Relaxed structures from a DFT study of these cases:
- solid Sn4(C5H2F6O4)2 (C5H2F6O4 has SMILES [O-]C([O-])(CC([O-])([O-])C(F)(F)F)C(F)(F)F); molecular crystal, 2 formula units per primitive cell
- gaseous Sn4(C5H2F6O4)2 (C5H2F6O4 has SMILES [O-]C([O-])(CC([O-])([O-])C(F)(F)F)C(F)(F)F); 2 formula units per primitive cell

They can include metastable forms, forms that only their symmetry keeps from distorting, and reference structures, such as a clean host or a free molecule. Many lattices were held, and may come from another functional.

The crystal (Sn4(C5H2F6O4)2), relaxed in rev-vdW-DF2 with the lattice free:
{"group": "I4_1/a", "origin": 2, "cell": {"a": 14.61, "c": 9.639}, "sites": [["C", "8e", 0, 0.25, 0.3179], ["C", "16f", 0.041, 0.1713, 0.4041], ["C", "16f", 0.1049, 0.1147, 0.3066], ["F", "16f", 0.0584, 0.0774, 0.1979], ["F", "16f", 0.0837, 0.424, 0.9975], ["F", "16f", 0.1456, 0.044, 0.3771], ["H", "16f", 0.0307, 0.1973, 0.9992], ["O", "16f", 0.0231, 0.3885, 0.458], ["O", "16f", 0.0472, 0.3486, 0.7363], ["Sn", "16f", 0.0906, 0.1036, 0.6889]]}

A free molecule (10 C, 12 F, 4 H, 8 O and 4 Sn atoms), relaxed in rev-vdW-DF2:
38
pbc="F F F"
H -2.393 2.54 1.278
H -2.524 1.211 2.444
H 1.812 -2.239 -2.348
H 3.104 -1.512 -1.374
F -4.625 1.545 0.315
F -4.313 -0.228 1.575
F -4.345 -0.429 -0.612
F -0.634 4.002 2.17
F 1.046 2.946 3.109
F -0.983 2.733 3.929
F 3.437 0.031 -3.473
F 1.538 -0.736 -4.269
F 1.746 1.399 -3.799
F 2.171 -4.309 -0.771
F 3.41 -3.038 0.524
F 1.553 -3.916 1.302
O -2.107 1.109 -0.904
O 0.001 0.498 2.497
O 2.094 0.899 -1.137
O 0.011 -2.505 -0.457
O -1.796 -0.684 0.469
O 0.284 1.838 0.675
O 0.16 0.03 -1.972
O 1.353 -1.183 0.827
Sn -0.282 2.127 -1.41
Sn -0.496 -1.534 1.998
Sn -1.441 -1.402 -1.597
Sn 2.218 0.809 1.009
C -3.936 0.377 0.408
C -0.271 2.832 2.776
C 2.086 0.147 -3.381
C 2.121 -3.356 0.197
C -2.014 1.537 1.525
C 2.014 -1.537 -1.525
C -2.394 0.611 0.357
C -0.511 1.605 1.842
C 1.582 -0.117 -1.928
C 1.323 -2.1 -0.272
